Relaxed structures from a DFT study of the ligand transfer O* + PCl3 → O-PCl2* + Cl*, which hands Cl to a top Hf atom (originally bonded to 6 O) on bare monoclinic HfO2(-111)

They can include metastable forms and reference structures, such as a clean host or a free molecule. Learned potentials proposed many of the starting structures, and made any amorphous part.

A slab (Cl3Hf36O72P), relaxed in r2SCAN+rVV10 with the first 36 atoms held:
112
Lattice="11.8704 0 0 -4.9449 11.0328 0 0 0 25" pbc="T T F"
O 7.925 3.174 6
O 2.319 6.852 6
O -3.286 10.529 6
O 10.59 0.415 6.448
O 4.985 4.093 6.448
O -0.62 7.771 6.448
O 4.385 0.5 6.553
O -1.22 4.177 6.553
O 5.045 7.855 6.553
O 8.164 0.628 6.949
Hf 9.442 2.306 6.904
O 2.559 4.306 6.949
Hf 3.837 5.984 6.904
O -3.046 7.983 6.949
Hf -1.768 9.662 6.904
O 1.771 1.988 7.136
O 8.036 5.665 7.136
O 2.431 9.343 7.136
Hf 3.791 2.556 7.16
Hf -1.815 6.234 7.16
Hf 4.451 9.911 7.16
Hf 6.25 0.095 7.445
Hf 0.579 0.316 7.425
Hf 0.645 3.773 7.445
Hf 6.844 3.994 7.425
Hf 6.91 7.45 7.445
Hf 1.239 7.671 7.425
O 5.826 2.099 7.943
O 0.221 5.776 7.943
O 6.486 9.454 7.943
O -0.571 2.208 8.154
O 5.695 5.886 8.154
O 0.089 9.564 8.154
O 8.513 3.061 8.492
O 2.908 6.738 8.492
O -2.697 10.416 8.492
O 3.733 2.892 9.132
O -1.875 6.55 9.127
O 4.395 10.242 9.131
O 6.637 0.177 9.5
O 1.029 3.849 9.504
O 7.292 7.539 9.493
O 0.231 0.27 9.733
O 6.491 3.938 9.731
O 0.887 7.616 9.73
Hf 5.482 2.026 10.032
Hf -0.108 5.7 10.041
Hf 6.141 9.377 10.033
O 4.221 0.428 10.208
O 4.868 7.788 10.208
Hf -0.298 2.24 10.305
O -1.379 4.102 10.255
Hf 5.984 5.92 10.267
Hf 0.378 9.59 10.276
Hf 8.535 3.53 10.494
Hf 2.924 7.2 10.515
O -1.575 9.034 10.544
Hf -2.668 10.878 10.472
O 9.629 1.667 10.551
O 4.047 5.349 10.571
Hf 8.37 0.069 10.744
Hf 2.77 3.781 10.748
Hf -2.84 7.438 10.731
O 1.777 1.834 11.049
O 8.033 5.507 11.036
O 2.424 9.181 11.047
O 7.222 1.918 11.282
O 1.619 5.59 11.287
O -3.989 9.285 11.272
O 4.515 2.887 11.639
O -1.081 6.623 11.609
O 5.192 10.263 11.644
O 6.026 6.435 12.256
O 0.383 10.019 12.296
O -0.286 2.566 12.352
O 8.85 3.549 12.625
O 3.173 7.223 12.65
O -2.394 10.934 12.598
O 2.415 3.656 12.837
O -3.176 7.371 12.811
O 3.073 11.01 12.825
Hf 1.491 1.704 13.219
Hf 7.607 1.973 13.333
Hf 7.651 5.474 13.33
Hf -3.603 9.359 13.334
Hf 1.993 5.636 13.429
Hf 2.07 9.098 13.355
Hf 4.482 3.219 13.608
O 6.505 3.774 13.599
O -0.005 5.076 13.594
Hf -1.147 6.891 13.583
Hf 5.132 10.575 13.617
O 0.251 0.128 13.725
O 0.868 7.416 13.717
O 5.706 1.455 13.84
O 6.363 8.835 13.807
Hf -1.297 3.512 13.875
Hf 5.073 7.147 13.85
Hf -0.513 10.798 13.896
O 4.008 5.25 14.078
O 9.483 1.562 14.2
O -1.74 8.97 14.211
O 3.267 1.661 14.31
O -2.37 5.389 14.276
O 3.938 9.032 14.307
O 0.476 2.676 14.813
O 6.598 6.294 14.755
O 1.003 9.941 14.78
Cl 1.832 4.886 16.019
P 0.763 2.922 16.474
Cl -1.338 3.624 16.524
Cl 0.847 3.627 18.658

A slab (Cl3Hf36O72P), relaxed in r2SCAN+rVV10 with the first 36 atoms held:
112
Lattice="11.8704 0 0 -4.9449 11.0328 0 0 0 25" pbc="T T F"
O 7.925 3.174 6
O 2.319 6.852 6
O -3.286 10.529 6
O 10.59 0.415 6.448
O 4.985 4.093 6.448
O -0.62 7.771 6.448
O 4.385 0.5 6.553
O -1.22 4.177 6.553
O 5.045 7.855 6.553
O 8.164 0.628 6.949
Hf 9.442 2.306 6.904
O 2.559 4.306 6.949
Hf 3.837 5.984 6.904
O -3.046 7.983 6.949
Hf -1.768 9.662 6.904
O 1.771 1.988 7.136
O 8.036 5.665 7.136
O 2.431 9.343 7.136
Hf 3.791 2.556 7.16
Hf -1.815 6.234 7.16
Hf 4.451 9.911 7.16
Hf 6.25 0.095 7.445
Hf 0.579 0.316 7.425
Hf 0.645 3.773 7.445
Hf 6.844 3.994 7.425
Hf 6.91 7.45 7.445
Hf 1.239 7.671 7.425
O 5.826 2.099 7.943
O 0.221 5.776 7.943
O 6.486 9.454 7.943
O -0.571 2.208 8.154
O 5.695 5.886 8.154
O 0.089 9.564 8.154
O 8.513 3.061 8.492
O 2.908 6.738 8.492
O -2.697 10.416 8.492
O 3.738 2.896 9.13
O -1.865 6.567 9.128
O 4.397 10.261 9.131
O 6.642 0.183 9.5
O 1.032 3.859 9.501
O 7.296 7.536 9.494
O 0.227 0.272 9.738
O 6.488 3.939 9.732
O 0.888 7.618 9.734
Hf 5.488 2.021 10.031
Hf -0.114 5.703 10.033
Hf 6.133 9.392 10.048
O 4.217 0.429 10.184
O -1.393 4.11 10.199
O 4.87 7.786 10.178
Hf -0.298 2.251 10.301
Hf 5.982 5.926 10.267
Hf 0.383 9.599 10.276
Hf 8.535 3.542 10.491
Hf 2.936 7.221 10.502
Hf -2.665 10.876 10.476
O 9.643 1.681 10.594
O 4.042 5.35 10.577
O -1.559 9.023 10.567
Hf 2.777 3.772 10.732
Hf -2.838 7.433 10.73
Hf 8.388 0.067 10.765
O 1.775 1.833 11.033
O 8.022 5.519 11.028
O 2.424 9.192 11.043
O 7.223 1.924 11.28
O 1.617 5.595 11.28
O -3.974 9.271 11.254
O 4.507 2.876 11.645
O -1.084 6.56 11.645
O 5.156 10.222 11.657
O -0.231 2.752 12.321
O 6.004 6.436 12.268
O 0.408 10.083 12.282
O 8.832 3.601 12.621
O 3.217 7.243 12.62
O -2.351 10.938 12.597
O 2.42 3.669 12.825
O -3.183 7.371 12.807
O 3.076 11.031 12.855
Hf 1.482 1.714 13.195
Hf 7.588 2.01 13.317
Hf 7.649 5.487 13.325
Hf 1.997 5.673 13.335
Hf 2.088 9.134 13.347
Hf -3.611 9.357 13.305
O 0.223 0.128 13.383
Hf 4.455 3.23 13.618
O 6.469 3.802 13.579
Hf -1.137 6.918 13.61
O 0.877 7.454 13.62
Hf 5.134 10.613 13.694
O 6.377 8.84 13.839
O 5.689 1.484 13.868
Hf -1.295 3.523 13.88
O 0.101 5.108 13.887
Hf 5.073 7.178 13.872
Hf -0.511 10.816 13.884
O 9.469 1.642 14.127
O 3.864 5.269 14.209
O -1.729 8.957 14.193
O 3.244 1.677 14.308
O -2.352 5.398 14.268
O 3.936 9.026 14.32
O 0.311 2.39 14.823
O 6.581 6.281 14.76
O 0.997 9.938 14.772
Cl 11.016 0.054 16.213
P 0.25 2.03 16.517
Cl -1.432 3.473 16.527
Cl -0.228 1.746 18.731

A slab (Cl3Hf36O72P), relaxed in r2SCAN+rVV10 with the first 36 atoms held:
112
Lattice="11.8704 0 0 -4.9449 11.0328 0 0 0 25" pbc="T T F"
O 7.925 3.174 6
O 2.319 6.852 6
O -3.286 10.529 6
O 10.59 0.415 6.448
O 4.985 4.093 6.448
O -0.62 7.771 6.448
O 4.385 0.5 6.553
O -1.22 4.177 6.553
O 5.045 7.855 6.553
O 8.164 0.628 6.949
Hf 9.442 2.306 6.904
O 2.559 4.306 6.949
Hf 3.837 5.984 6.904
O -3.046 7.983 6.949
Hf -1.768 9.662 6.904
O 1.771 1.988 7.136
O 8.036 5.665 7.136
O 2.431 9.343 7.136
Hf 3.791 2.556 7.16
Hf -1.815 6.234 7.16
Hf 4.451 9.911 7.16
Hf 6.25 0.095 7.445
Hf 0.579 0.316 7.425
Hf 0.645 3.773 7.445
Hf 6.844 3.994 7.425
Hf 6.91 7.45 7.445
Hf 1.239 7.671 7.425
O 5.826 2.099 7.943
O 0.221 5.776 7.943
O 6.486 9.454 7.943
O -0.571 2.208 8.154
O 5.695 5.886 8.154
O 0.089 9.564 8.154
O 8.513 3.061 8.492
O 2.908 6.738 8.492
O -2.697 10.416 8.492
O 3.738 2.9 9.125
O -1.867 6.574 9.131
O 4.398 10.256 9.131
O 6.64 0.181 9.498
O 1.03 3.86 9.496
O 7.299 7.537 9.496
O 0.225 0.263 9.733
O 6.492 3.941 9.736
O 0.887 7.621 9.732
Hf 5.488 2.025 10.038
Hf -0.119 5.701 10.032
Hf 6.145 9.38 10.031
O 4.214 0.427 10.184
O -1.394 4.109 10.194
O 4.871 7.788 10.178
Hf -0.286 2.242 10.271
Hf 5.979 5.92 10.273
Hf 0.375 9.598 10.273
Hf 8.536 3.533 10.504
Hf 2.935 7.223 10.498
Hf -2.669 10.895 10.498
O 9.648 1.671 10.584
O 4.044 5.352 10.593
O -1.565 9.026 10.581
Hf 8.37 0.082 10.746
Hf 2.771 3.754 10.737
Hf -2.837 7.435 10.739
O 1.762 1.839 11.039
O 8.03 5.514 11.044
O 2.423 9.198 11.047
O 7.225 1.917 11.284
O 1.617 5.603 11.274
O -3.989 9.274 11.278
O 4.491 2.858 11.629
O -1.089 6.56 11.645
O 5.172 10.23 11.647
O -0.243 2.746 12.273
O 6.026 6.459 12.269
O 0.404 10.091 12.282
O 8.837 3.57 12.635
O 3.226 7.258 12.618
O -2.377 10.925 12.615
O 8.031 0.015 12.841
O 2.429 3.693 12.831
O -3.172 7.363 12.832
Hf 1.416 1.788 13.337
Hf 7.682 5.466 13.323
Hf 2.003 5.697 13.322
Hf 2.076 9.151 13.348
Hf -3.595 9.364 13.328
Hf 7.62 2.013 13.355
O 6.452 3.816 13.469
O 0.226 0.117 13.614
Hf 4.448 3.247 13.613
Hf -1.14 6.906 13.614
O 0.878 7.482 13.627
Hf 5.135 10.583 13.613
O 5.695 1.49 13.848
O 0.097 5.166 13.845
Hf -1.173 3.48 13.863
Hf 5.083 7.161 13.865
O 6.375 8.832 13.876
Hf -0.528 10.836 13.87
O 9.534 1.584 14.188
O 3.859 5.3 14.228
O -1.734 8.965 14.229
O 3.262 1.683 14.317
O -2.335 5.369 14.323
O 3.934 9.044 14.326
O 0.342 2.607 14.77
O 6.574 6.23 14.771
O 0.992 9.968 14.776
Cl 7.53 2.643 16.24
P 5.485 3.047 16.337
Cl 4.843 1.394 17.322
Cl 5.435 4.466 17.776

A slab (Cl3Hf36O72P), relaxed in r2SCAN+rVV10 with the first 36 atoms held:
112
Lattice="11.8704 0 0 -4.9449 11.0328 0 0 0 25" pbc="T T F"
O 7.925 3.174 6
O 2.319 6.852 6
O -3.286 10.529 6
O 10.59 0.415 6.448
O 4.985 4.093 6.448
O -0.62 7.771 6.448
O 4.385 0.5 6.553
O -1.22 4.177 6.553
O 5.045 7.855 6.553
O 8.164 0.628 6.949
Hf 9.442 2.306 6.904
O 2.559 4.306 6.949
Hf 3.837 5.984 6.904
O -3.046 7.983 6.949
Hf -1.768 9.662 6.904
O 1.771 1.988 7.136
O 8.036 5.665 7.136
O 2.431 9.343 7.136
Hf 3.791 2.556 7.16
Hf -1.815 6.234 7.16
Hf 4.451 9.911 7.16
Hf 6.25 0.095 7.445
Hf 0.579 0.316 7.425
Hf 0.645 3.773 7.445
Hf 6.844 3.994 7.425
Hf 6.91 7.45 7.445
Hf 1.239 7.671 7.425
O 5.826 2.099 7.943
O 0.221 5.776 7.943
O 6.486 9.454 7.943
O -0.571 2.208 8.154
O 5.695 5.886 8.154
O 0.089 9.564 8.154
O 8.513 3.061 8.492
O 2.908 6.738 8.492
O -2.697 10.416 8.492
O 3.734 2.908 9.117
O -1.869 6.556 9.13
O 4.397 10.268 9.136
O 6.643 0.168 9.497
O 1.025 3.857 9.501
O 7.298 7.541 9.494
O 0.232 0.273 9.732
O 6.484 3.942 9.729
O 0.898 7.624 9.734
Hf 5.501 2.019 10.037
Hf -0.116 5.699 10.037
Hf 6.134 9.389 10.03
O 4.224 0.419 10.181
O 4.865 7.794 10.169
Hf -0.3 2.251 10.302
O -1.386 4.104 10.257
Hf 5.989 5.924 10.272
Hf 0.384 9.596 10.274
Hf 8.51 3.515 10.505
Hf 2.934 7.226 10.507
O -1.569 9.025 10.549
Hf -2.659 10.869 10.456
O 9.651 1.675 10.575
O 4.054 5.359 10.604
Hf 2.775 3.786 10.718
Hf -2.843 7.433 10.735
Hf 8.362 0.102 10.777
O 1.776 1.828 11.033
O 8.039 5.504 11.035
O 2.438 9.205 11.065
O 7.231 1.916 11.264
O 1.619 5.603 11.288
O -3.983 9.287 11.274
O 4.433 2.826 11.593
O -1.07 6.605 11.625
O 5.191 10.256 11.651
O 6.062 6.546 12.236
O 0.396 10.026 12.292
O -0.223 2.655 12.364
O 8.871 3.545 12.645
O 3.194 7.254 12.629
O -2.351 10.939 12.578
O 2.423 3.668 12.83
O -3.166 7.368 12.816
O 8.037 0.038 12.882
Hf 1.555 1.686 13.161
O 6.411 3.846 13.181
Hf 7.647 5.472 13.323
Hf -3.58 9.356 13.327
Hf 2.005 5.667 13.372
Hf 2.093 9.134 13.354
Hf 7.613 2.031 13.481
Hf 4.488 3.25 13.543
Hf -1.128 6.901 13.591
Hf 5.172 10.594 13.615
O 0.303 0.147 13.682
O 5.667 1.49 13.739
O 0.05 5.079 13.724
O 0.894 7.44 13.714
Hf -1.324 3.506 13.845
Hf 5.084 7.177 13.835
O 6.409 8.854 13.883
Hf -0.493 10.83 13.88
O 9.701 1.553 14.126
O 3.967 5.284 14.091
O -1.725 8.971 14.21
O 3.258 1.672 14.321
O -2.342 5.395 14.257
O 3.958 9.041 14.305
O 6.566 6.249 14.746
O 1.019 9.982 14.779
O 0.546 2.62 14.891
Cl 7.63 2.967 15.759
Cl 1.919 4.834 16.226
P 0.809 2.988 16.375
Cl -1.12 3.808 16.711

A slab (Cl3Hf36O72P), relaxed in r2SCAN+rVV10 with the first 36 atoms held:
112
Lattice="11.8704 0 0 -4.9449 11.0328 0 0 0 25" pbc="T T F"
O 7.925 3.174 6
O 2.319 6.852 6
O -3.286 10.529 6
O 10.59 0.415 6.448
O 4.985 4.093 6.448
O -0.62 7.771 6.448
O 4.385 0.5 6.553
O -1.22 4.177 6.553
O 5.045 7.855 6.553
O 8.164 0.628 6.949
Hf 9.442 2.306 6.904
O 2.559 4.306 6.949
Hf 3.837 5.984 6.904
O -3.046 7.983 6.949
Hf -1.768 9.662 6.904
O 1.771 1.988 7.136
O 8.036 5.665 7.136
O 2.431 9.343 7.136
Hf 3.791 2.556 7.16
Hf -1.815 6.234 7.16
Hf 4.451 9.911 7.16
Hf 6.25 0.095 7.445
Hf 0.579 0.316 7.425
Hf 0.645 3.773 7.445
Hf 6.844 3.994 7.425
Hf 6.91 7.45 7.445
Hf 1.239 7.671 7.425
O 5.826 2.099 7.943
O 0.221 5.776 7.943
O 6.486 9.454 7.943
O -0.571 2.208 8.154
O 5.695 5.886 8.154
O 0.089 9.564 8.154
O 8.513 3.061 8.492
O 2.908 6.738 8.492
O -2.697 10.416 8.492
O 3.737 2.909 9.114
O -1.866 6.562 9.132
O 4.399 10.279 9.138
O 6.645 0.17 9.498
O 1.024 3.86 9.498
O 7.301 7.54 9.495
O 0.229 0.273 9.735
O 6.484 3.944 9.728
O 0.897 7.625 9.735
Hf 5.504 2.018 10.039
Hf -0.12 5.7 10.033
Hf 6.131 9.395 10.038
O 4.223 0.42 10.176
O -1.393 4.107 10.231
O 4.867 7.795 10.153
Hf -0.3 2.256 10.296
Hf 5.989 5.929 10.274
Hf 0.388 9.597 10.274
Hf 8.51 3.519 10.505
Hf 2.94 7.237 10.5
Hf -2.656 10.864 10.457
O 9.659 1.681 10.597
O 4.053 5.363 10.606
O -1.564 9.017 10.555
Hf 2.78 3.785 10.705
Hf -2.841 7.428 10.736
Hf 8.368 0.103 10.786
O 1.776 1.827 11.019
O 8.031 5.51 11.034
O 2.441 9.21 11.06
O 7.234 1.921 11.26
O 1.619 5.606 11.273
O -3.979 9.278 11.268
O 4.433 2.833 11.59
O -1.07 6.569 11.649
O 5.173 10.235 11.668
O 6.049 6.549 12.246
O -0.195 2.748 12.346
O 0.403 10.034 12.283
O 3.222 7.261 12.615
O -2.332 10.937 12.576
O 8.858 3.576 12.652
O 2.431 3.674 12.814
O -3.17 7.366 12.817
O 8.036 0.046 12.893
Hf 1.559 1.694 13.139
O 6.393 3.862 13.19
Hf 7.645 5.48 13.319
Hf 2.006 5.682 13.324
Hf 2.101 9.149 13.35
Hf -3.587 9.353 13.316
O 0.281 0.15 13.507
Hf 7.603 2.046 13.476
Hf 4.475 3.248 13.548
Hf -1.122 6.917 13.612
Hf 5.17 10.614 13.65
O 5.646 1.488 13.684
O 0.896 7.46 13.659
Hf -1.307 3.519 13.843
O 0.118 5.099 13.899
Hf 5.08 7.19 13.855
O 6.414 8.86 13.913
Hf -0.492 10.837 13.867
O 9.682 1.601 14.079
O 3.87 5.291 14.186
O -1.726 8.959 14.204
O 3.249 1.672 14.314
O -2.329 5.393 14.26
O 3.958 9.042 14.315
O 6.556 6.238 14.749
O 1.017 9.984 14.772
O 0.485 2.477 14.887
Cl 7.48 2.851 15.786
P 0.374 2.177 16.413
Cl 11.226 0.285 16.51
Cl -1.282 3.479 16.715

A slab (Cl3Hf36O72P), relaxed in r2SCAN+rVV10 with the first 36 atoms held:
112
Lattice="11.8704 0 0 -4.9449 11.0328 0 0 0 25" pbc="T T F"
O 7.925 3.174 6
O 2.319 6.852 6
O -3.286 10.529 6
O 10.59 0.415 6.448
O 4.985 4.093 6.448
O -0.62 7.771 6.448
O 4.385 0.5 6.553
O -1.22 4.177 6.553
O 5.045 7.855 6.553
O 8.164 0.628 6.949
Hf 9.442 2.306 6.904
O 2.559 4.306 6.949
Hf 3.837 5.984 6.904
O -3.046 7.983 6.949
Hf -1.768 9.662 6.904
O 1.771 1.988 7.136
O 8.036 5.665 7.136
O 2.431 9.343 7.136
Hf 3.791 2.556 7.16
Hf -1.815 6.234 7.16
Hf 4.451 9.911 7.16
Hf 6.25 0.095 7.445
Hf 0.579 0.316 7.425
Hf 0.645 3.773 7.445
Hf 6.844 3.994 7.425
Hf 6.91 7.45 7.445
Hf 1.239 7.671 7.425
O 5.826 2.099 7.943
O 0.221 5.776 7.943
O 6.486 9.454 7.943
O -0.571 2.208 8.154
O 5.695 5.886 8.154
O 0.089 9.564 8.154
O 8.513 3.061 8.492
O 2.908 6.738 8.492
O -2.697 10.416 8.492
O 3.738 2.91 9.114
O -1.866 6.563 9.132
O 4.399 10.278 9.137
O 6.645 0.171 9.498
O 1.024 3.86 9.498
O 7.301 7.54 9.495
O 0.229 0.273 9.735
O 6.484 3.944 9.729
O 0.897 7.626 9.734
Hf 5.504 2.018 10.039
Hf -0.12 5.701 10.033
Hf 6.131 9.395 10.037
O 4.222 0.42 10.173
O -1.393 4.107 10.23
O 4.867 7.795 10.153
Hf -0.3 2.257 10.296
Hf 5.989 5.929 10.275
Hf 0.387 9.598 10.274
Hf 8.51 3.52 10.506
Hf 2.94 7.237 10.5
Hf -2.656 10.865 10.457
O 9.659 1.681 10.596
O 4.054 5.363 10.607
O -1.564 9.018 10.557
Hf 2.781 3.786 10.704
Hf -2.841 7.428 10.737
Hf 8.368 0.103 10.784
O 1.776 1.827 11.018
O 8.032 5.51 11.035
O 2.44 9.21 11.06
O 7.234 1.922 11.261
O 1.619 5.607 11.273
O -3.979 9.278 11.268
O 4.432 2.83 11.591
O -1.071 6.57 11.649
O 5.173 10.235 11.666
O 6.049 6.551 12.247
O -0.195 2.75 12.346
O 0.405 10.042 12.282
O 3.223 7.262 12.615
O -2.332 10.938 12.575
O 8.86 3.575 12.651
O 2.432 3.676 12.812
O -3.17 7.367 12.818
O 8.037 0.047 12.891
Hf 1.559 1.696 13.138
O 6.393 3.864 13.183
Hf 7.645 5.479 13.321
Hf 2.006 5.683 13.324
Hf -3.586 9.354 13.316
Hf 2.101 9.151 13.35
O 0.282 0.151 13.508
Hf 7.606 2.048 13.475
Hf 4.476 3.25 13.548
Hf -1.121 6.919 13.612
Hf 5.171 10.614 13.645
O 5.65 1.494 13.697
O 0.896 7.463 13.656
Hf -1.307 3.519 13.846
O 0.118 5.101 13.899
Hf 5.08 7.191 13.855
O 6.414 8.862 13.914
Hf -0.492 10.84 13.867
O 9.686 1.597 14.083
O 3.87 5.292 14.186
O -1.724 8.962 14.203
O 3.25 1.673 14.311
O -2.327 5.393 14.258
O 3.958 9.044 14.315
O 6.555 6.239 14.75
O 1.017 9.986 14.772
O 0.493 2.487 14.882
Cl 7.506 2.882 15.776
P 0.407 2.202 16.414
Cl 11.279 0.31 16.537
Cl -1.258 3.491 16.725

A slab (Cl3Hf36O72P), relaxed in r2SCAN+rVV10 with the first 36 atoms held:
112
Lattice="11.8704 0 0 -4.9449 11.0328 0 0 0 25" pbc="T T F"
O 7.925 3.174 6
O 2.319 6.852 6
O -3.286 10.529 6
O 10.59 0.415 6.448
O 4.985 4.093 6.448
O -0.62 7.771 6.448
O 4.385 0.5 6.553
O -1.22 4.177 6.553
O 5.045 7.855 6.553
O 8.164 0.628 6.949
Hf 9.442 2.306 6.904
O 2.559 4.306 6.949
Hf 3.837 5.984 6.904
O -3.046 7.983 6.949
Hf -1.768 9.662 6.904
O 1.771 1.988 7.136
O 8.036 5.665 7.136
O 2.431 9.343 7.136
Hf 3.791 2.556 7.16
Hf -1.815 6.234 7.16
Hf 4.451 9.911 7.16
Hf 6.25 0.095 7.445
Hf 0.579 0.316 7.425
Hf 0.645 3.773 7.445
Hf 6.844 3.994 7.425
Hf 6.91 7.45 7.445
Hf 1.239 7.671 7.425
O 5.826 2.099 7.943
O 0.221 5.776 7.943
O 6.486 9.454 7.943
O -0.571 2.208 8.154
O 5.695 5.886 8.154
O 0.089 9.564 8.154
O 8.513 3.061 8.492
O 2.908 6.738 8.492
O -2.697 10.416 8.492
O 3.737 2.909 9.114
O -1.866 6.562 9.131
O 4.399 10.279 9.138
O 6.645 0.17 9.498
O 1.024 3.86 9.497
O 7.301 7.541 9.495
O 0.229 0.273 9.735
O 6.484 3.944 9.728
O 0.897 7.625 9.734
Hf 5.504 2.018 10.039
Hf -0.12 5.7 10.032
Hf 6.131 9.396 10.038
O 4.222 0.42 10.175
O -1.393 4.107 10.231
O 4.867 7.795 10.153
Hf -0.3 2.256 10.296
Hf 5.989 5.929 10.273
Hf 0.388 9.598 10.274
Hf 8.51 3.519 10.505
Hf 2.94 7.237 10.5
Hf -2.656 10.865 10.457
O 9.659 1.681 10.597
O 4.053 5.364 10.606
O -1.564 9.017 10.555
Hf 2.78 3.785 10.705
Hf -2.841 7.429 10.736
Hf 8.368 0.103 10.785
O 1.776 1.827 11.02
O 8.031 5.51 11.034
O 2.441 9.21 11.06
O 7.234 1.921 11.26
O 1.619 5.606 11.273
O -3.978 9.279 11.267
O 4.432 2.833 11.59
O -1.07 6.57 11.649
O 5.173 10.235 11.668
O 6.049 6.55 12.246
O -0.195 2.749 12.346
O 0.403 10.035 12.283
O 3.222 7.262 12.615
O -2.332 10.937 12.575
O 8.858 3.577 12.652
O 2.431 3.675 12.814
O -3.17 7.367 12.816
O 8.037 0.046 12.893
Hf 1.559 1.694 13.139
O 6.394 3.862 13.188
Hf 7.646 5.48 13.317
Hf 2.006 5.682 13.324
Hf 2.101 9.149 13.349
Hf -3.587 9.353 13.315
O 0.281 0.151 13.506
Hf 7.603 2.047 13.476
Hf 4.476 3.249 13.548
Hf -1.121 6.918 13.612
Hf 5.17 10.615 13.65
O 5.645 1.488 13.685
O 0.896 7.461 13.658
Hf -1.307 3.52 13.843
O 0.118 5.1 13.9
Hf 5.08 7.189 13.855
O 6.415 8.861 13.913
Hf -0.492 10.837 13.867
O 9.681 1.602 14.081
O 3.871 5.292 14.186
O -1.726 8.959 14.204
O 3.249 1.672 14.314
O -2.329 5.393 14.259
O 3.959 9.042 14.314
O 6.556 6.237 14.748
O 1.017 9.984 14.772
O 0.486 2.477 14.887
Cl 7.475 2.854 15.786
P 0.374 2.179 16.413
Cl 11.229 0.285 16.51
Cl -1.285 3.479 16.71

A slab (Cl3Hf36O72P), relaxed in r2SCAN+rVV10 with the first 36 atoms held:
112
Lattice="11.8704 0 0 -4.9449 11.0328 0 0 0 25" pbc="T T F"
O 7.925 3.174 6
O 2.319 6.852 6
O -3.286 10.529 6
O 10.59 0.415 6.448
O 4.985 4.093 6.448
O -0.62 7.771 6.448
O 4.385 0.5 6.553
O -1.22 4.177 6.553
O 5.045 7.855 6.553
O 8.164 0.628 6.949
Hf 9.442 2.306 6.904
O 2.559 4.306 6.949
Hf 3.837 5.984 6.904
O -3.046 7.983 6.949
Hf -1.768 9.662 6.904
O 1.771 1.988 7.136
O 8.036 5.665 7.136
O 2.431 9.343 7.136
Hf 3.791 2.556 7.16
Hf -1.815 6.234 7.16
Hf 4.451 9.911 7.16
Hf 6.25 0.095 7.445
Hf 0.579 0.316 7.425
Hf 0.645 3.773 7.445
Hf 6.844 3.994 7.425
Hf 6.91 7.45 7.445
Hf 1.239 7.671 7.425
O 5.826 2.099 7.943
O 0.221 5.776 7.943
O 6.486 9.454 7.943
O -0.571 2.208 8.154
O 5.695 5.886 8.154
O 0.089 9.564 8.154
O 8.513 3.061 8.492
O 2.908 6.738 8.492
O -2.697 10.416 8.492
O 3.731 2.902 9.132
O -1.867 6.569 9.123
O 4.4 10.258 9.128
O 6.642 0.186 9.497
O 1.034 3.85 9.506
O 7.296 7.542 9.493
O 0.235 0.279 9.727
O 6.485 3.944 9.732
O 0.884 7.62 9.74
Hf 5.482 2.03 10.024
Hf -0.099 5.7 10.04
Hf 6.143 9.38 10.026
O 4.216 0.425 10.169
O -1.383 4.099 10.207
O 4.869 7.794 10.189
Hf -0.302 2.251 10.294
Hf 5.975 5.938 10.292
Hf 0.388 9.597 10.285
Hf 8.529 3.546 10.487
Hf 2.923 7.21 10.518
Hf -2.658 10.874 10.461
O 9.639 1.68 10.574
O 4.047 5.351 10.574
O -1.554 9.021 10.595
Hf 8.37 0.08 10.74
Hf -2.843 7.425 10.725
Hf 2.768 3.798 10.757
O 1.773 1.829 11.046
O 8.011 5.518 11.039
O 2.44 9.196 11.041
O 7.224 1.935 11.28
O 1.625 5.595 11.287
O -3.983 9.291 11.265
O 4.497 2.86 11.635
O -1.149 6.5 11.613
O 5.207 10.276 11.626
O 6.004 6.47 12.293
O 0.452 10.158 12.271
O -0.245 2.676 12.364
O 8.887 3.565 12.604
O 3.246 7.247 12.626
O -2.366 10.945 12.584
O 8.052 0.019 12.825
O -3.174 7.384 12.813
O 2.39 3.669 12.852
Hf 1.549 1.703 13.169
Hf 7.63 1.995 13.329
Hf 7.617 5.518 13.345
O 0.799 7.499 13.287
Hf -3.597 9.362 13.319
Hf 2.038 5.71 13.448
Hf 2.097 9.107 13.355
Hf 4.505 3.21 13.593
O 6.529 3.785 13.56
Hf -1.136 6.927 13.561
Hf 5.169 10.614 13.586
O 0.282 0.161 13.688
Hf -1.308 3.56 13.846
O 6.388 8.856 13.84
O 5.753 1.468 13.915
O 0.086 5.141 13.871
Hf 5.015 7.17 13.936
Hf -0.481 10.814 13.88
O 4.062 5.16 13.99
O 9.525 1.641 14.223
O -1.723 8.974 14.192
O 3.274 1.65 14.31
O -2.364 5.382 14.255
O 3.993 9.124 14.254
O 6.586 6.307 14.792
O 0.988 9.895 14.777
O 0.472 2.579 14.877
Cl 2.589 6.934 15.631
P 0.423 2.413 16.432
Cl -1.358 3.65 16.653
Cl 1.851 3.765 17.058
